Relaxed surfaces of CdSbP (C2)

Miller indices refer to the conventional cell with roughly a = 4.8 Å, b = 11.7 Å, c = 6.3 Å, beta = 111.1°. A slab's termination, or an adsorbate's site, needn't be the most stable one. Unless it was free, the lattice is the bulk crystal's, which may come from another functional.

A (001) slab (16 Cd, 16 P and 16 Sb atoms), relaxed in r2SCAN+rVV10 with the first 34 atoms held:
48
Lattice="9.4982 0 0 0 11.4946 0 0 0 25.9212" pbc="T T F"
Cd 1.335 3.791 6.659
Cd 6.084 3.791 6.659
Sb 0.585 7.734 7.438
Sb 5.334 7.734 7.438
Sb 3.136 1.832 7.474
Sb 7.885 1.832 7.474
P 1.902 9.857 7.831
P 6.651 9.857 7.831
P 4.029 4.168 8.009
P 8.778 4.168 8.009
Cd 2.198 5.948 8.902
Cd 6.947 5.948 8.902
Cd 0.038 11.244 8.92
Cd 4.787 11.244 8.92
P 2.842 9.815 9.823
P 7.592 9.815 9.823
P 0.486 4.102 9.871
P 5.235 4.102 9.871
Sb 1.689 1.853 9.962
Sb 6.439 1.853 9.962
Sb 4.151 7.627 10.025
Sb 8.9 7.627 10.025
Cd 3.56 3.314 11.693
Cd 8.309 3.314 11.693
Cd 1.266 9.062 11.729
Cd 6.015 9.062 11.729
Sb 0.675 1.88 13.396
Sb 5.424 1.88 13.396
Sb 3.137 7.601 13.459
Sb 7.886 7.601 13.459
P 1.984 4.068 13.598
P 6.733 4.068 13.598
P 4.34 9.85 13.55
P 9.09 9.85 13.55
Cd 2.815 0.186 12.652
Cd 4.82 5.546 14.462
Cd 7.209 0.024 14.691
Cd 0.156 5.677 14.81
P 0.804 9.774 15.446
P 5.209 10.062 15.548
P 7.751 4.077 15.555
P 2.955 4.178 15.569
Cd 2.35 0.271 15.694
Sb 6.207 7.741 15.87
Sb 8.936 1.879 15.953
Sb 4.34 2.128 16.032
Sb 1.929 7.578 16.007
Cd 8.263 9.274 16.742

A (001) slab (16 Cd, 16 P and 16 Sb atoms), relaxed in HSE06+D4 with the first 34 atoms held:
48
Lattice="9.4982 0 0 0 11.4946 0 0 0 25.9212" pbc="T T F"
Cd 1.335 3.791 6.659
Cd 6.084 3.791 6.659
Sb 0.585 7.734 7.438
Sb 5.334 7.734 7.438
Sb 3.136 1.832 7.474
Sb 7.885 1.832 7.474
P 1.902 9.857 7.831
P 6.651 9.857 7.831
P 4.029 4.168 8.009
P 8.778 4.168 8.009
Cd 2.198 5.948 8.902
Cd 6.947 5.948 8.902
Cd 0.038 11.244 8.92
Cd 4.787 11.244 8.92
P 2.842 9.815 9.823
P 7.592 9.815 9.823
P 0.486 4.102 9.871
P 5.235 4.102 9.871
Sb 1.689 1.853 9.962
Sb 6.439 1.853 9.962
Sb 4.151 7.627 10.025
Sb 8.9 7.627 10.025
Cd 3.56 3.314 11.693
Cd 8.309 3.314 11.693
Cd 1.266 9.062 11.729
Cd 6.015 9.062 11.729
Sb 0.675 1.88 13.396
Sb 5.424 1.88 13.396
Sb 3.137 7.601 13.459
Sb 7.886 7.601 13.459
P 1.984 4.068 13.598
P 6.733 4.068 13.598
P 4.34 9.85 13.55
P 9.09 9.85 13.55
Cd 2.837 0.199 12.621
Cd 4.814 5.538 14.426
Cd 7.218 0.013 14.626
Cd 0.158 5.664 14.767
P 0.796 9.771 15.429
P 7.76 4.066 15.539
P 5.23 10.07 15.523
P 2.965 4.174 15.553
Cd 2.333 0.276 15.685
Sb 6.199 7.755 15.82
Sb 8.926 1.869 15.916
Sb 4.338 2.124 15.997
Sb 1.932 7.582 15.976
Cd 8.285 9.203 16.736

A (001) slab with S added as an adsorbate (16 Cd, 16 P, 1 S and 16 Sb atoms), relaxed in HSE06+D4 with the first 34 atoms held:
49
Lattice="9.4982 0 0 0 11.4946 0 0 0 25.9212" pbc="T T F"
Cd 1.335 3.791 6.659
Cd 6.084 3.791 6.659
Sb 0.585 7.734 7.438
Sb 5.334 7.734 7.438
Sb 3.136 1.832 7.474
Sb 7.885 1.832 7.474
P 1.902 9.857 7.831
P 6.651 9.857 7.831
P 4.029 4.168 8.009
P 8.778 4.168 8.009
Cd 2.198 5.948 8.902
Cd 6.947 5.948 8.902
Cd 0.038 11.244 8.92
Cd 4.787 11.244 8.92
P 2.842 9.815 9.823
P 7.592 9.815 9.823
P 0.486 4.102 9.871
P 5.235 4.102 9.871
Sb 1.689 1.853 9.962
Sb 6.439 1.853 9.962
Sb 4.151 7.627 10.025
Sb 8.9 7.627 10.025
Cd 3.56 3.314 11.693
Cd 8.309 3.314 11.693
Cd 1.266 9.062 11.729
Cd 6.015 9.062 11.729
Sb 0.675 1.88 13.396
Sb 5.424 1.88 13.396
Sb 3.137 7.601 13.459
Sb 7.886 7.601 13.459
P 1.984 4.068 13.598
P 6.733 4.068 13.598
P 4.34 9.85 13.55
P 9.09 9.85 13.55
Cd 2.862 0.247 12.821
Cd 4.862 5.586 14.533
Cd 0.084 5.529 14.647
Cd 7.242 11.46 14.589
P 2.999 4.174 15.545
P 0.634 9.958 15.517
P 5.259 10.108 15.519
P 7.673 4.055 15.56
Cd 2.089 0.541 15.816
Sb 6.221 7.815 15.803
Sb 8.84 1.87 15.903
Sb 4.334 2.108 15.997
Sb 2.451 8.281 16.105
Cd 8.658 8.301 16.849
S 0.918 6.531 16.896

A (11-2) slab (10 Cd, 10 P and 10 Sb atoms), relaxed in r2SCAN+rVV10 with the first 8 atoms held:
30
Lattice="6.2179 0 0 2.7489 8.8154 0 0 0 27.3483" pbc="T T F"
Cd 5.341 2.19 11.516
P 8.485 7.875 12.952
Cd 1.666 4.295 13.519
P 6.14 1.071 13.776
Sb 2.431 1.468 13.811
Sb 3.849 6.203 14.027
Cd 6.276 7.694 14.396
P 6.671 4.563 15.833
P 2.955 6.019 7.107
Sb 4.619 4.365 8.042
Cd 3.071 2.109 8.096
P 3.291 7.95 8.107
Sb 5.799 8.153 8.406
Cd 7.194 5.523 8.619
P 1.292 2.411 10.044
Cd 3.271 7.558 10.62
Sb 4.246 4.779 10.845
P 1.726 4.393 10.912
Sb 2.922 0.701 11.046
Cd 6.084 0.941 16.444
P 7.07 6.571 16.661
Sb 3.395 6.963 16.688
Sb 2.026 2.879 16.878
Cd 4.488 4.367 17.267
P 4.825 1.16 18.735
Cd 7.875 6.19 19.219
Cd 2.376 0.516 19.26
P 5.07 3.224 19.467
Sb 1.35 3.427 19.666
Sb 2.677 8.534 20.372

A (001) slab (12 Cd, 12 P and 12 Sb atoms), relaxed in r2SCAN+rVV10:
36
Lattice="4.7499 0 0 0 11.493 0 0 0 31.7362" pbc="T T F"
Cd 1.433 4.587 8.158
Sb 3.003 2.099 8.68
Sb 0.615 7.67 8.665
P 1.89 9.845 9.022
P 4.009 4.278 9.438
Cd 4.7 11.359 9.864
Cd 2.157 5.987 10.631
P 2.825 9.916 11.018
Sb 1.642 1.84 11.174
P 0.433 4.083 11.31
Sb 4.181 7.758 11.254
Cd 3.511 3.13 13.032
Cd 1.284 9.195 12.994
Sb 0.682 1.626 14.645
Sb 3.097 7.431 14.553
P 1.869 3.86 14.898
P 4.32 9.632 14.915
Cd 0.04 5.511 15.826
Cd 2.48 11.258 15.91
P 2.95 3.885 16.821
P 0.651 9.606 16.838
Sb 1.838 7.373 17.092
Sb 4.173 1.685 17.183
Cd 1.236 3.448 18.742
Cd 3.759 8.876 18.704
P 2.086 9.83 20.426
Sb 3.089 2.011 20.482
Sb 0.878 7.586 20.563
P 4.444 4.169 20.719
Cd 0.362 0.24 21.105
Cd 2.569 5.613 21.872
P 3.26 10.025 22.298
P 0.629 4.099 22.715
Sb 1.904 1.924 23.071
Sb 4.266 7.845 23.056
Cd 1.086 10.333 23.578

A (11-2) slab (20 Cd, 20 P and 20 Sb atoms), relaxed in r2SCAN+rVV10 with the first 26 atoms held:
60
Lattice="9.2341 0 0 -3.702 11.872 0 0 0 28.7845" pbc="T T F"
P 0.81 5.37 11.507
P -1.041 11.306 11.507
Cd 6.447 4.878 12.074
Cd 4.596 10.814 12.074
P 2.85 5.583 12.332
P 0.999 11.519 12.332
Sb 3.976 3.306 12.366
Sb 2.125 9.242 12.366
Sb -0.316 3.362 12.583
Sb -2.167 9.298 12.583
Cd 1.83 1.489 12.952
Cd -0.021 7.425 12.952
P 8.193 0.18 14.388
P 6.342 6.116 14.388
Cd 2.745 5.624 14.955
Cd 0.894 11.56 14.955
P 0.999 0.393 15.213
Sb 0.274 4.052 15.247
P -0.852 6.329 15.213
Sb -1.577 9.988 15.247
Sb 5.216 4.108 15.463
Sb 3.365 10.044 15.463
Cd 7.362 2.235 15.833
Cd 5.511 8.171 15.833
P 4.491 0.926 17.269
P 2.64 6.862 17.269
Cd 7.008 1.097 7.261
P 4.701 4.841 8.589
P 2.912 10.808 8.731
Sb 3.702 2.743 9.529
Sb 7.673 2.763 9.454
P 6.68 5.088 9.477
Sb 1.819 8.669 9.526
Cd 1.087 3.558 9.628
Cd -0.759 9.586 9.566
P 4.93 11.017 9.562
Sb 5.88 8.667 9.71
Cd 3.793 6.648 10.125
Cd 5.714 0.791 10.297
Cd -0.894 6.447 17.778
Cd 0.882 0.454 17.89
P 6.523 1.16 18.089
P 4.651 7.168 18.109
Sb 3.968 10.722 18.125
Sb 5.781 4.884 18.241
Sb -0.347 10.775 18.28
Sb 1.479 4.914 18.463
Cd 3.611 3.005 18.575
Cd 1.809 8.903 18.731
P -1.206 7.706 19.998
P 0.704 1.818 20.117
Cd -2.593 9.804 20.538
Cd 6.39 0.265 20.644
P 2.771 1.962 20.726
Cd 4.311 6.449 20.726
Sb 7.002 5.535 20.858
P 0.772 8.065 20.922
Sb -0.013 11.541 21.101
Sb 1.678 5.716 21.2
Sb 8.975 0.067 21.672

A (130) slab (10 Cd, 10 P and 10 Sb atoms), relaxed in r2SCAN+rVV10 with the first 9 atoms held:
30
Lattice="6.2268 0 0 2.6347 8.766 0 0 0 27.0667" pbc="T T F"
Cd 3.992 3.14 11.107
P 1.585 2.093 11.198
P 4.642 0.045 12.976
Sb 1.402 2.612 13.678
Sb 4.825 2.427 13.839
Cd 7.105 5.435 13.751
Cd 4.87 8.574 14
P 2.463 7.527 14.091
P 5.52 5.478 15.869
P 8.023 6.613 7.09
Sb 2.191 0.496 7.452
Sb 5.7 0.202 7.948
P 3.253 5.452 8.229
Cd 5.71 6.398 8.16
Cd 2.164 3.14 8.277
P 6.375 3.364 10.064
Sb 3.082 5.904 10.746
Cd 2.739 8.732 10.868
Sb 6.509 5.744 10.965
Sb 8.528 8.111 16.546
Cd 5.287 2.179 16.662
Sb 5.686 7.867 16.73
P 6.941 4.23 17.026
Cd 3.188 5.305 17.155
P 3.835 2.095 18.839
Cd 1.283 1.591 19.196
Cd 7.111 7.453 19.329
Sb 6.7 4.701 19.519
Sb 3.837 4.455 19.811
P 5.209 0.948 20.147

A (130) slab (10 Cd, 10 P and 10 Sb atoms), relaxed in r2SCAN+rVV10 with the first 9 atoms held:
30
Lattice="6.2268 0 0 2.6347 8.766 0 0 0 27.0667" pbc="T T F"
Cd 3.992 3.14 11.107
P 1.585 2.093 11.198
P 4.642 0.045 12.976
Sb 1.402 2.612 13.678
Sb 4.825 2.427 13.839
Cd 7.105 5.435 13.751
Cd 4.87 8.574 14
P 2.463 7.527 14.091
P 5.52 5.478 15.869
P 7.967 6.59 7.067
Sb 5.552 0.237 7.733
Sb 2.041 0.402 8.159
P 3.221 5.457 8.209
Cd 5.692 6.375 8.227
Cd 2.118 3.18 8.296
P 6.362 3.356 10.074
Sb 3.082 5.921 10.739
Cd 2.675 8.759 10.764
Sb 6.506 5.73 10.974
Sb 8.531 8.104 16.551
Cd 5.291 2.169 16.677
Sb 5.678 7.871 16.733
P 6.944 4.222 17.013
Cd 3.187 5.287 17.139
P 3.828 2.095 18.848
Cd 1.283 1.608 19.212
Cd 7.108 7.417 19.325
Sb 6.695 4.664 19.515
Sb 3.867 4.474 19.789
P 5.21 0.917 20.12

A (13-1) slab (10 Cd, 10 P and 10 Sb atoms), relaxed in r2SCAN+rVV10 with the first 9 atoms held:
30
Lattice="6.2817 0 0 -2.7757 8.7224 0 0 0 27.8148" pbc="T T F"
Sb 5.37 1.726 11.979
Cd 2.216 6.913 12.954
Sb 2.762 0.048 13.448
P -1.1 4.942 13.859
P 1.1 4.779 14.002
Cd 0.925 2.142 14.147
Sb -1.837 7.157 14.861
Cd 4.066 3.622 15.836
Sb 1.837 5.479 16.33
Sb -1.271 6.563 6.941
Cd 0.947 5.253 7.933
P 4.217 2.627 8.016
P 0.113 2.623 8.223
Cd 0.725 0.114 8.355
Sb 3.611 4.966 8.832
Cd 3.194 1.484 10.055
Sb 0.915 3.325 10.586
P 3.306 8.219 10.978
Cd -0.958 5.432 11.116
P -0.78 8.075 11.13
P 0.698 1.706 16.786
Cd 0.281 7.766 16.792
P 2.896 1.6 17.044
Sb -0.062 3.922 17.784
Cd 6.012 0.473 18.869
Sb 3.619 2.181 19.436
Cd 2.265 4.596 19.357
P 1.79 7.092 19.369
P -0.154 7.033 20.086
Sb 1.782 0.555 20.805

A (111) slab (10 Cd, 10 P and 10 Sb atoms), relaxed in r2SCAN+rVV10 with the first 9 atoms held:
30
Lattice="6.2179 0 0 -2.6937 8.7151 0 0 0 27.5626" pbc="T T F"
Sb 2.914 5.258 11.63
Cd 0.002 0.001 13.018
P -0.482 7.26 13.024
Sb 3.311 2.37 13.44
Cd 0.731 5 13.588
P 0.802 2.387 13.837
Sb 1.1 8.541 14.544
P 0.398 1.828 15.939
Cd 4.406 3.284 15.932
P 3.143 0.566 6.924
Sb 4.184 4.601 7.473
Cd 1.08 1.766 7.68
Cd 0.963 7.025 7.937
P 1.7 4.53 8.005
Sb 4.613 1.963 8.467
Cd -0.96 5.372 9.989
P 1.33 3.964 10.117
Sb 2.455 7.821 10.529
Cd 2.637 1.717 10.605
P -0.068 7.803 10.924
Sb 1.554 5.619 16.351
Cd -1.26 8.229 16.547
P -0.955 5.637 16.815
Sb 2.033 3.062 17.487
Cd -0.53 2.607 18.841
P -1.377 5.056 18.915
Cd 2.538 6.435 18.931
P 0.066 0.106 18.994
Sb 2.34 0.211 19.831
Sb 0.198 6.253 20.497

A (010) slab (12 Cd, 12 P and 12 Sb atoms), relaxed in r2SCAN+rVV10 with the first 14 atoms held:
36
Lattice="6.2817 0 0 2.5808 8.7492 0 0 0 31.6195" pbc="T T F"
Cd 5.356 2.187 12.937
Cd 3.506 6.562 12.937
P 5.181 0.108 14.564
P 5.532 4.266 14.564
P 3.331 4.483 14.564
P 3.681 8.641 14.564
Cd 2.216 2.187 15.182
Cd 6.647 6.562 15.182
Sb 4.445 1.115 16.778
Sb 6.268 3.259 16.778
Sb 2.594 5.49 16.778
Sb 4.418 7.634 16.778
Cd 0 0 18.683
Cd 4.431 4.375 18.683
Cd 0.007 0.003 7.869
P 6.285 2.249 8.834
P 4.099 2.308 8.763
P 4.769 6.446 8.764
P 2.583 6.507 8.833
Cd 3.143 0.002 9.487
Cd 1.293 4.378 9.536
Sb 0.877 1.116 11.02
Sb 3.507 3.293 11.02
Sb 5.359 5.46 11.022
Sb 7.99 7.638 11.019
P 6.466 2.079 20.289
P 4.245 2.296 20.288
P 4.615 6.44 20.366
P 2.397 6.682 20.364
Cd 2.838 0.127 20.872
Cd 1.591 4.246 20.872
Sb 5.527 5.238 22.466
Sb 7.766 7.886 22.463
Sb 0.801 1.228 22.608
Sb 3.631 3.146 22.609
Cd 3.498 6.553 23.678

A (13-1) slab (20 Cd, 20 P and 20 Sb atoms), relaxed in r2SCAN+rVV10 with the first 24 atoms held:
60
Lattice="9.1534 0 0 3.8097 11.9718 0 0 0 28.7903" pbc="T T F"
Sb 1.921 0.345 11.979
Sb 3.826 6.331 11.979
Cd 7.82 1.778 12.954
Cd 9.725 7.764 12.954
Sb 1.113 3.339 13.448
Sb 3.018 9.325 13.448
P 6.947 5.536 13.859
P 8.852 11.522 13.859
P 6.125 3.488 14.002
P 8.03 9.474 14.002
Cd 3.666 4.455 14.147
Cd 5.57 10.441 14.147
Sb 9.282 5.566 14.861
Sb 11.187 11.552 14.861
Cd 4.123 1.013 15.836
Cd 6.028 6.999 15.836
Sb 6.569 2.574 16.33
Sb 8.474 8.56 16.33
P 3.25 4.771 16.741
P 5.155 10.757 16.741
P 2.428 2.723 16.884
P 4.332 8.709 16.884
Cd 9.122 3.689 17.029
Cd 11.027 9.675 17.029
Sb 8.747 6.639 6.999
Sb 7.074 1.662 7.073
Cd 7.022 4.438 7.359
P 6.214 11.494 7.871
P 3.157 1.584 8.014
P 4.496 5.34 7.997
P 5.092 7.444 8.092
Cd 1.931 5.863 8.317
Cd 9.253 0.547 8.383
Sb 5.368 1.452 9.259
Sb 7.322 7.409 9.299
Cd 2.125 2.674 10.03
Cd 4.054 8.67 10.017
Sb 6.726 10.315 10.081
Sb 4.898 4.224 10.279
P 8.741 0.366 11
P 10.683 6.364 10.961
P 11.662 10.333 11.145
P 9.776 4.365 11.162
Cd 9.186 11.194 11.236
Cd 7.336 5.251 11.28
Sb 5.584 4.81 17.769
Sb 7.482 10.83 17.754
Cd 0.312 0.128 18.916
Cd 2.448 5.95 18.987
Sb 2.85 1.779 19.224
Sb 4.591 7.892 19.297
Cd 7.287 8.44 19.324
Cd 5.604 2.217 19.354
P 9.778 7.898 19.367
P 8.782 3.749 19.601
P 10.426 9.965 19.585
P 7.919 1.853 20.172
Cd 8.482 6.051 20.605
Sb 1.876 3.882 20.811
Sb 3.518 10.015 20.76

A (001) slab (12 Cd, 12 P and 12 Sb atoms), relaxed in r2SCAN+rVV10 with the first 14 atoms held:
36
Lattice="6.2179 0 0 -2.5895 8.7795 0 0 0 31.7362" pbc="T T F"
Cd -0.731 4.118 12.975
Cd 1.083 8.507 12.975
Sb 3.304 3.012 14.611
Sb -1.1 7.402 14.611
P 4.885 1.044 14.897
P 0.482 5.434 14.897
Cd 0.877 2.129 15.868
Cd 2.691 6.519 15.868
P 4.482 0.068 16.839
P 0.078 4.457 16.839
Sb 3.787 4.181 17.125
Sb -0.617 8.57 17.125
Cd 4.552 1.856 18.761
Cd 0.148 6.246 18.761
Cd 0.263 6.291 7.966
Sb 2.747 0.938 8.657
Sb 4.312 4.885 8.763
P -0.131 3.114 9.146
P 1.764 7.818 9.195
Cd 0.431 0.067 10.024
Cd 1.826 4.336 10.353
P -0.56 2.27 11.147
P 1.194 6.742 11.067
Sb -1.353 6.361 11.201
Sb 3.127 1.997 11.251
Sb 2.553 0.678 20.543
Sb 4.377 5.059 20.504
P -0.331 2.991 20.635
P 1.526 7.435 20.659
Cd 1.88 4.07 21.166
Cd -2.424 8.483 21.811
P 1.077 6.248 22.508
P -0.522 2.1 22.633
Sb 3.189 2.12 23.014
Sb -1.405 6.112 23.067
Cd 1.191 8.367 23.767

A (001) slab (16 Cd, 16 P and 16 Sb atoms), relaxed in r2SCAN+rVV10 with the first 18 atoms held:
48
Lattice="6.2179 0 0 -2.5895 8.7795 0 0 0 37.5216" pbc="T T F"
P 4.885 1.044 14.897
P 0.482 5.434 14.897
Cd 0.877 2.129 15.868
Cd 2.691 6.519 15.868
P 4.482 0.068 16.839
P 0.078 4.457 16.839
Sb 3.787 4.181 17.125
Sb -0.617 8.57 17.125
Cd 4.552 1.856 18.761
Cd 0.148 6.246 18.761
Sb 2.369 0.75 20.396
Sb 4.183 5.14 20.396
P -0.453 3.172 20.682
P 1.361 7.562 20.682
Cd 1.757 4.257 21.653
Cd 3.571 8.647 21.653
P 5.361 2.196 22.625
P 0.957 6.585 22.625
Cd 0.301 6.258 7.989
Sb 2.763 0.924 8.67
Sb 4.333 4.87 8.773
P -0.104 3.105 9.166
P 1.779 7.807 9.217
Cd 0.449 0.051 10.036
Cd 1.851 4.33 10.382
P 1.211 6.735 11.091
P -0.534 2.257 11.165
Sb -1.336 6.345 11.212
Sb 3.153 1.984 11.261
Cd -0.694 4.103 12.994
Cd 1.079 8.501 13.01
Sb 3.304 3.013 14.598
Sb -1.107 7.392 14.592
Sb 2.849 1.932 22.927
Sb -1.552 6.306 22.926
Cd -0.807 3.938 24.528
Cd 1.092 8.409 24.508
Sb 3.443 2.798 26.332
Sb -0.932 7.19 26.251
P 5.02 0.785 26.438
P 0.56 5.107 26.381
Cd 2.781 6.191 26.899
Cd 1.059 1.824 27.603
P 1.987 8.364 28.278
P 0.382 4.232 28.39
Sb 4.096 4.257 28.789
Sb -0.499 8.222 28.826
Cd 4.65 1.711 29.535

A (11-2) slab (14 Cd, 14 P and 14 Sb atoms), relaxed in r2SCAN+rVV10 with the first 15 atoms held:
42
Lattice="6.2179 0 0 2.7489 8.8154 0 0 0 33.1101" pbc="T T F"
Cd 1.666 4.295 13.519
P 6.14 1.071 13.776
Sb 2.431 1.468 13.811
Sb 3.849 6.203 14.027
Cd 6.276 7.694 14.396
P 6.671 4.563 15.833
Cd 6.07 0.983 16.4
P 7.075 6.574 16.657
Sb 3.366 6.971 16.691
Sb 2.035 2.89 16.908
Cd 4.461 4.382 17.277
P 4.857 1.25 18.714
Cd 7.004 6.486 19.281
P 5.261 3.262 19.538
Sb 1.552 3.659 19.572
P 2.909 6.054 7.117
Sb 4.576 4.393 8.043
Cd 3.03 2.134 8.085
P 3.235 7.978 8.132
Sb 5.746 8.179 8.396
Cd 7.144 5.547 8.618
P 1.267 2.431 10.045
Cd 3.187 7.589 10.64
Sb 4.212 4.812 10.843
P 1.695 4.414 10.915
Sb 2.897 0.714 11.04
Cd 5.302 2.231 11.492
P 8.473 7.874 13.008
Sb 2.984 8.381 19.749
Cd 2.648 1.07 20.152
P 5.74 6.78 21.522
Cd 5.183 3.155 22.2
Sb 5.953 0.349 22.409
P 6.16 8.773 22.378
Sb 7.29 5.127 22.671
Cd 3.572 6.575 23.024
P 3.895 3.383 24.462
Cd 6.94 8.414 24.947
Cd 1.445 2.757 24.974
P 4.105 5.441 25.235
Sb 6.617 5.67 25.418
Sb 5.227 1.935 26.085

A (001) slab (8 Cd, 8 P and 8 Sb atoms), relaxed in RPBE:
24
Lattice="4.8902 0 0 0 11.8722 0 0 0 26.326" pbc="T T F"
Cd 1.249 3.634 7.843
Sb 3.249 1.924 8.837
Sb 0.636 8.082 8.825
P 4.163 4.32 9.296
P 1.978 10.219 9.253
Cd 2.287 6.175 10.158
Cd 0.07 11.596 10.358
P 0.497 4.264 11.163
Sb 1.728 1.994 11.323
P 2.951 10.147 11.256
Sb 4.273 7.927 11.425
Cd 3.745 3.382 13.105
Cd 1.341 9.318 13.221
Sb 0.813 1.991 14.901
Sb 3.358 7.93 15.003
P 2.135 4.21 15.07
P 4.588 10.2 15.163
Cd 0.125 5.66 15.968
Cd 2.799 0.239 16.168
P 0.923 10.257 17.03
P 3.108 4.283 17.073
Sb 4.45 2.146 17.501
Sb 1.837 7.86 17.489
Cd 3.836 9.57 18.483

A (001) slab with N added as an adsorbate (16 Cd, 1 N, 16 P and 16 Sb atoms), relaxed in RPBE with the first 34 atoms held:
49
Lattice="9.7804 0 0 0 11.8722 0 0 0 26.326" pbc="T T F"
Cd 1.249 3.634 6.593
Cd 6.14 3.634 6.593
Sb 3.249 1.924 7.587
Sb 8.139 1.924 7.587
Sb 0.636 8.082 7.575
Sb 5.526 8.082 7.575
P 4.163 4.32 8.046
P 9.053 4.32 8.046
P 1.978 10.219 8.003
P 6.869 10.219 8.003
Cd 2.287 6.175 8.908
Cd 7.178 6.175 8.908
Cd 0.07 11.596 9.108
Cd 4.96 11.596 9.108
P 0.497 4.264 9.913
P 5.388 4.264 9.913
P 2.951 10.147 10.006
P 7.841 10.147 10.006
Sb 1.728 1.994 10.073
Sb 6.618 1.994 10.073
Sb 4.273 7.927 10.175
Sb 9.163 7.927 10.175
Cd 3.745 3.382 11.855
Cd 8.635 3.382 11.855
Cd 1.341 9.318 11.971
Cd 6.232 9.318 11.971
Sb 0.813 1.991 13.651
Sb 5.704 1.991 13.651
P 2.135 4.21 13.82
P 7.025 4.21 13.82
Sb 3.358 7.93 13.753
Sb 8.248 7.93 13.753
P 4.588 10.2 13.913
P 9.479 10.2 13.913
Cd 2.912 0.366 14.726
Cd 5.034 5.69 14.719
Cd 0.168 5.697 14.877
Cd 7.637 0.178 15.038
P 3.118 4.286 15.81
P 7.998 4.252 15.816
P 5.751 10.172 15.822
P 0.805 9.922 15.87
Sb 6.607 7.764 16.184
Sb 9.352 2.118 16.252
Sb 4.528 2.226 16.264
Sb 1.949 7.612 16.281
N 1.774 11.123 16.353
Cd 3.556 9.986 17.104
Cd 8.515 9.505 17.384

A (001) slab with N added as an adsorbate (16 Cd, 1 N, 16 P and 16 Sb atoms), relaxed in RPBE with the first 34 atoms held:
49
Lattice="9.7804 0 0 0 11.8722 0 0 0 26.326" pbc="T T F"
Cd 1.249 3.634 6.593
Cd 6.14 3.634 6.593
Sb 3.249 1.924 7.587
Sb 8.139 1.924 7.587
Sb 0.636 8.082 7.575
Sb 5.526 8.082 7.575
P 4.163 4.32 8.046
P 9.053 4.32 8.046
P 1.978 10.219 8.003
P 6.869 10.219 8.003
Cd 2.287 6.175 8.908
Cd 7.178 6.175 8.908
Cd 0.07 11.596 9.108
Cd 4.96 11.596 9.108
P 0.497 4.264 9.913
P 5.388 4.264 9.913
P 2.951 10.147 10.006
P 7.841 10.147 10.006
Sb 1.728 1.994 10.073
Sb 6.618 1.994 10.073
Sb 4.273 7.927 10.175
Sb 9.163 7.927 10.175
Cd 3.745 3.382 11.855
Cd 8.635 3.382 11.855
Cd 1.341 9.318 11.971
Cd 6.232 9.318 11.971
Sb 0.813 1.991 13.651
Sb 5.704 1.991 13.651
P 2.135 4.21 13.82
P 7.025 4.21 13.82
Sb 3.358 7.93 13.753
Sb 8.248 7.93 13.753
P 4.588 10.2 13.913
P 9.479 10.2 13.913
Cd 5.289 5.926 14.664
Cd 2.821 0.242 14.762
Cd 0.178 5.756 14.848
Cd 7.639 0.134 15.09
P 8.016 4.312 15.805
P 2.87 3.976 15.916
P 5.708 10.256 15.868
P 0.674 10.673 15.898
Sb 9.351 2.163 16.249
Sb 4.506 2.016 16.274
N 3.703 5.369 16.291
Sb 6.762 7.936 16.303
Sb 2.438 7.095 16.441
Cd 3.26 9.851 16.778
Cd 9.453 8.547 16.923

A (001) slab with N added as an adsorbate (16 Cd, 1 N, 16 P and 16 Sb atoms, net moment 1 μB), relaxed in RPBE with the first 34 atoms held:
49
Lattice="9.7804 0 0 0 11.8722 0 0 0 26.326" pbc="T T F"
Cd 1.249 3.634 6.593
Cd 6.14 3.634 6.593
Sb 3.249 1.924 7.587
Sb 8.139 1.924 7.587
Sb 0.636 8.082 7.575
Sb 5.526 8.082 7.575
P 4.163 4.32 8.046
P 9.053 4.32 8.046
P 1.978 10.219 8.003
P 6.869 10.219 8.003
Cd 2.287 6.175 8.908
Cd 7.178 6.175 8.908
Cd 0.07 11.596 9.108
Cd 4.96 11.596 9.108
P 0.497 4.264 9.913
P 5.388 4.264 9.913
P 2.951 10.147 10.006
P 7.841 10.147 10.006
Sb 1.728 1.994 10.073
Sb 6.618 1.994 10.073
Sb 4.273 7.927 10.175
Sb 9.163 7.927 10.175
Cd 3.745 3.382 11.855
Cd 8.635 3.382 11.855
Cd 1.341 9.318 11.971
Cd 6.232 9.318 11.971
Sb 0.813 1.991 13.651
Sb 5.704 1.991 13.651
P 2.135 4.21 13.82
P 7.025 4.21 13.82
Sb 3.358 7.93 13.753
Sb 8.248 7.93 13.753
P 4.588 10.2 13.913
P 9.479 10.2 13.913
Cd 5.308 5.987 14.296
Cd 2.813 0.289 14.801
Cd 0.151 5.73 14.807
Cd 7.621 0.12 15.039
P 3.512 4.295 15.596
P 7.994 4.306 15.813
P 5.698 10.233 15.867
P 0.704 10.648 15.897
Sb 9.283 2.125 16.22
Sb 4.54 2.056 16.301
Sb 6.707 7.881 16.274
Sb 2.254 7.102 16.525
Cd 3.243 9.83 16.765
N 3.072 5.209 16.865
Cd 9.367 8.573 16.925

A (001) slab with N added as an adsorbate (16 Cd, 1 N, 16 P and 16 Sb atoms), relaxed in RPBE with the first 34 atoms held:
49
Lattice="9.7804 0 0 0 11.8722 0 0 0 26.326" pbc="T T F"
Cd 1.249 3.634 6.593
Cd 6.14 3.634 6.593
Sb 3.249 1.924 7.587
Sb 8.139 1.924 7.587
Sb 0.636 8.082 7.575
Sb 5.526 8.082 7.575
P 4.163 4.32 8.046
P 9.053 4.32 8.046
P 1.978 10.219 8.003
P 6.869 10.219 8.003
Cd 2.287 6.175 8.908
Cd 7.178 6.175 8.908
Cd 0.07 11.596 9.108
Cd 4.96 11.596 9.108
P 0.497 4.264 9.913
P 5.388 4.264 9.913
P 2.951 10.147 10.006
P 7.841 10.147 10.006
Sb 1.728 1.994 10.073
Sb 6.618 1.994 10.073
Sb 4.273 7.927 10.175
Sb 9.163 7.927 10.175
Cd 3.745 3.382 11.855
Cd 8.635 3.382 11.855
Cd 1.341 9.318 11.971
Cd 6.232 9.318 11.971
Sb 0.813 1.991 13.651
Sb 5.704 1.991 13.651
P 2.135 4.21 13.82
P 7.025 4.21 13.82
Sb 3.358 7.93 13.753
Sb 8.248 7.93 13.753
P 4.588 10.2 13.913
P 9.479 10.2 13.913
Cd 5.01 5.665 14.712
Cd 0.166 5.691 14.771
Cd 7.72 0.179 14.939
Cd 2.781 0.196 14.99
P 3.11 4.279 15.815
P 7.991 4.304 15.814
P 5.802 10.228 15.777
P 0.953 10.298 15.828
Sb 4.443 2.141 16.241
Sb 6.647 7.81 16.218
Sb 1.819 7.859 16.217
Sb 9.332 2.18 16.256
N 0.162 10.858 17.138
Cd 3.784 9.603 17.233
Cd 8.502 9.376 17.555
